Relaxed structures: amorphous Nb87Ti13 oxide

A learned potential made each cell by melting and quenching, and DFT then relaxed it at 0 K.

A cell of the glass, with its volume free (Nb26O73Ti4), relaxed in r2SCAN+rVV10:
103
Lattice="11.5872 0 0 0 11.5872 0 0 0 11.5872" pbc="T T T"
O 9.039 0.507 0.22
O 7.11 2.455 0.376
Nb 5.884 6.95 0.354
O 10.057 7.251 0.444
Nb 11.365 8.641 0.444
O 6.126 11.469 0.699
O 0.468 5.141 0.885
O 6.939 8.539 0.922
O 6.518 5.449 1.149
Nb 4.112 0.2 1.405
O 4.485 7.555 1.437
Nb 6.129 3.54 1.479
O 1.263 8.121 1.485
O 10.505 9.855 1.533
O 0.186 0.613 1.587
Nb 9.845 0.145 1.817
O 4.93 1.922 1.807
Ti 3.038 8.724 1.771
O 2.399 10.549 1.855
Nb 6.695 9.821 2.232
O 4.749 10.178 2.276
O 2.777 1.206 2.526
O 8.201 10.919 2.456
O 9.613 1.993 2.595
O 4.654 4.173 2.708
O 7.335 3.497 2.912
Nb 1.169 11.577 3.029
Nb 3.748 2.776 3.469
O 2.969 8.468 3.494
O 2.114 3.682 3.648
O 10.746 11.445 3.726
O 6.765 8.961 3.81
Nb 8.679 2.674 3.997
O 0.996 9.93 4.18
O 7.692 1.146 4.366
O 4.845 1.418 4.406
O 1.373 1.208 4.546
O 0.863 6.194 4.608
O 9.237 4.498 4.682
Nb 1.566 7.981 4.691
O 3.334 6.414 4.784
Nb 2.143 4.879 5.234
O 11.067 8.257 5.181
O 8.902 10.006 5.178
Nb 10.68 10.206 5.242
O 3.9 3.665 5.312
O 10.086 2.238 5.526
Nb 6.243 1.053 5.623
O 6.691 3.206 5.682
O 8.131 7.492 5.75
O 6.129 10.831 5.677
Ti 6.977 9.126 5.78
O 0.524 3.771 5.899
Nb 0.509 1.683 6.139
Nb 10.201 4.231 6.214
O 5.353 8.329 6.166
O 2.293 8.225 6.292
O 11.444 11.543 6.402
Ti 5.316 3.876 6.53
O 5.457 5.691 6.471
Nb 4.101 6.979 6.488
Nb 9.712 7.643 6.613
O 10.621 6.001 6.794
O 2.708 5.265 6.958
O 7.671 1.142 7.088
O 4.965 1.818 7.064
O 1.952 1.835 7.334
O 10.362 9.374 7.286
O 8.993 3.722 7.521
O 7.665 9.545 7.491
O 11.115 2.253 7.957
Nb 9.046 1.806 8.087
O 3.753 7.249 8.358
O 9.055 7.509 8.434
O 9.778 0.016 8.542
O 5.167 4.035 8.533
Nb 4.211 1.428 8.731
Nb 9.027 9.936 8.744
O 3.508 11.345 8.683
O 2.016 9.106 8.942
Ti 1.075 2.205 9.052
O 3.034 2.772 9.512
O 1.146 0.577 9.746
O 8.288 1.981 9.694
O 5.652 1.24 9.843
Nb 4.081 4.543 9.926
Nb 2.689 7.562 9.885
O 7.659 10.774 9.929
O 2.335 5.486 10.003
O 10.145 5.482 10.055
Nb 2.182 10.585 10.104
O 0.548 3.476 10.202
Nb 9.163 7.046 10.307
O 9.825 8.982 10.277
O 0.799 7.317 10.487
O 4.576 6.458 10.591
O 7.358 6.847 10.564
Nb 0.397 5.285 10.776
Nb 7.229 0.711 10.94
O 3.196 8.919 11.139
O 0.683 10.036 11.057
O 3.433 0.101 11.301
O 4.78 3.88 11.421

A cell of the glass, with its volume free (Nb26O73Ti4), relaxed in r2SCAN+rVV10:
103
Lattice="11.3438 0 0 0 11.3438 0 0 0 11.3438" pbc="T T T"
Nb 7.445 0.476 0.087
Nb 10.251 5.511 0.265
Nb 2.707 3.376 0.408
O 5.677 0.224 0.482
O 5.131 6.001 0.492
O 0.857 10.071 0.539
O 11.063 0.989 0.632
O 8.743 10.454 0.6
O 4.324 2.593 0.706
O 10.292 3.663 0.797
O 8.309 5.453 0.82
O 2.573 6.928 0.936
Nb 6.809 6.55 1.012
O 7.995 1.883 1.106
Ti 2.266 8.933 1.155
Nb 3.901 0.621 1.453
Nb 10.372 10.808 1.525
O 2.279 1.494 1.577
O 10.875 6.656 1.588
O 2.072 4.431 1.831
O 3.331 10.116 1.934
Nb 9.602 2.611 2.147
Ti 2.07 6.13 2.607
O 9.661 0.686 2.673
O 6.571 7.185 2.737
O 1.49 8.057 2.713
O 10.939 9.672 2.935
O 5.005 0.488 3.014
O 11.2 2.759 3.223
O 8.64 3.746 3.206
O 9.039 7.933 3.173
Nb 10.937 7.81 3.343
O 3.59 6.188 3.521
O 0.566 5.995 3.934
O 7.789 11.276 4.334
Nb 7.546 7.713 4.402
O 3.799 3.69 4.503
O 6.019 9.26 4.538
Nb 5.915 11.313 4.547
O 6.322 4.396 4.688
O 1.958 1.983 4.891
Nb 4.714 5.374 4.867
Nb 0.234 2.47 5.027
O 8.22 6.111 4.954
O 10.428 0.962 5.102
Nb 8.13 4.047 5.145
O 5.601 1.606 5.337
O 5.725 7.015 5.342
O 10.958 7.771 5.26
O 8.148 2.235 5.359
O 10.175 4.212 5.353
O 8.438 8.785 5.744
O 1.16 4.164 5.768
Nb 11.233 5.781 5.852
O 3.149 7.937 5.911
Nb 8.778 0.456 5.963
O 4.635 10.652 6.001
Nb 2.921 3.387 6.149
Nb 4.874 8.751 6.115
O 3.967 5.093 6.523
O 1.546 9.99 6.647
O 7.047 0.096 6.836
O 10.098 10.532 6.948
O 3.676 1.95 7.023
O 1.312 6.422 6.982
O 9.713 6.607 6.991
O 0.72 1.546 7.082
O 8.248 4.166 7.14
Nb 9.665 8.588 7.241
Nb 5.431 1.202 7.28
Nb 1.965 8.294 7.427
O 6.123 8.562 7.446
O 9.236 1.596 7.521
Nb 0.506 11.249 7.719
O 6.311 2.627 8.017
O 11.018 4.859 7.98
O 2.315 3.959 8.09
O 0.097 8.522 8.064
O 3.639 9.071 8.089
Ti 8.121 2.513 8.531
Nb 9.074 5.35 8.506
O 8.536 8.728 8.629
O 7.451 6.284 8.671
O 4.729 0.338 8.788
Nb 1.37 5.26 8.874
O 1.949 10.828 9.086
O 2.304 6.978 9.157
Nb 6.635 7.955 9.224
O 11.093 0.325 9.479
O 5.043 7.042 9.502
O 8.886 3.795 9.605
O 7.704 1.105 9.738
Nb 4.006 10.167 9.651
O 5.781 9.632 9.882
O 9.732 6.4 10.029
O 1.698 2.302 10.494
O 3.046 4.854 10.52
O 0.498 5.028 10.583
Nb 1.177 0.496 10.72
Ti 3.644 6.661 10.697
O 3.358 8.715 10.904
O 3.195 0.031 11.013
O 7.204 7.871 11.145

A cell of the glass, with its volume free (Nb26O73Ti4), relaxed in r2SCAN+rVV10:
103
Lattice="11.49 0 0 0 11.49 0 0 0 11.49" pbc="T T T"
O 5.832 4.004 0.132
O 2.048 0.098 0.212
Nb 1.731 9.75 0.152
O 1.797 3.05 0.383
O 3.509 9.157 0.397
O 5.223 7.011 0.537
Nb 7.117 7.039 0.828
Ti 3.458 7.348 0.798
O 3.022 5.225 0.898
O 7.915 8.705 0.941
O 11.402 10.116 0.874
O 11.165 1.386 0.995
O 8.838 0.343 1.407
Ti 2.717 1.45 1.437
O 1.483 8.043 1.39
O 8.84 3.322 1.513
Nb 7.755 1.886 1.663
O 8.226 5.843 1.691
O 3.833 3.029 1.817
O 11.439 4.314 1.94
Nb 10.523 11.245 2.043
Nb 1.836 4.108 2.196
Ti 9.732 4.902 2.397
O 6.049 2.267 2.457
O 2.815 11.421 2.631
O 1.681 2.246 2.713
O 10.505 6.756 2.741
O 3.826 7.428 2.657
O 6.517 7.685 2.778
Nb 7.79 9.301 2.87
O 1.639 5.903 3.002
O 9.585 9.93 2.997
O 6.7 10.622 3.017
Nb 0.618 7.54 3.093
O 5.385 5.119 3.216
O 0.068 0.375 3.526
O 8.171 1.561 3.648
Nb 4.957 3.266 3.614
O 0.68 9.377 3.669
Nb 5.127 6.865 3.832
O 3.072 4.244 3.888
Nb 1.687 10.985 4.02
O 9.465 4.348 4.057
O 4.119 1.918 4.637
O 8.269 8.433 4.611
O 3.021 9.488 4.584
O 6.553 3.249 4.852
O 0.643 4.039 4.95
O 0.989 7.021 5.022
Nb 2.11 5.504 5.121
O 6.747 6.192 5.123
O 3.68 6.848 5.252
O 5.666 8.324 5.303
Nb 7.981 1.782 5.429
O 9.895 1.983 5.539
O 2.252 0.278 5.638
Nb 10.474 3.787 5.658
O 7.822 11.404 5.802
Nb 3.924 8.89 5.984
O 4.801 4.455 6.207
O 10.381 5.722 6.158
Nb 7.552 7.882 6.178
Nb 6.747 4.732 6.32
Nb 3.895 1.09 6.364
O 4.814 10.624 6.369
O 5.789 1.369 6.572
O 8.268 3.59 6.558
O 2.286 4.955 6.856
O 9.346 8.316 7.092
O 7.989 6.261 7.152
Nb 6.605 11.116 7.279
O 3.322 2.591 7.4
O 6.881 9.238 7.383
O 2.852 8.892 7.511
O 10.763 3.528 7.63
Nb 10.097 6.725 7.638
O 7.879 1.149 7.997
Nb 3.969 4.74 8.017
O 6.038 4.983 8.135
O 3.567 6.553 8.143
O 3.501 0.296 8.244
O 0.435 7.104 8.287
Nb 2.096 7.701 8.892
O 9.601 5.644 9.103
O 6.076 11.373 9.119
O 5.296 2.624 9.179
Nb 9.788 3.71 9.188
Nb 3.096 1.746 9.271
Nb 6.809 1.613 9.52
O 2.895 3.764 9.508
O 1.274 1.516 9.573
O 7.844 3.506 9.573
O 1.484 9.351 9.85
O 10.047 1.905 9.909
Ti 6.482 4.806 10.044
O 4.616 5.235 9.978
O 2.536 7.047 10.534
O 11.085 4.05 10.555
O 7.331 6.29 10.563
Nb 0.129 2.244 10.95
O 3.82 1.861 11.103
Nb 3.937 3.904 11.302
O 7.112 1.488 11.365
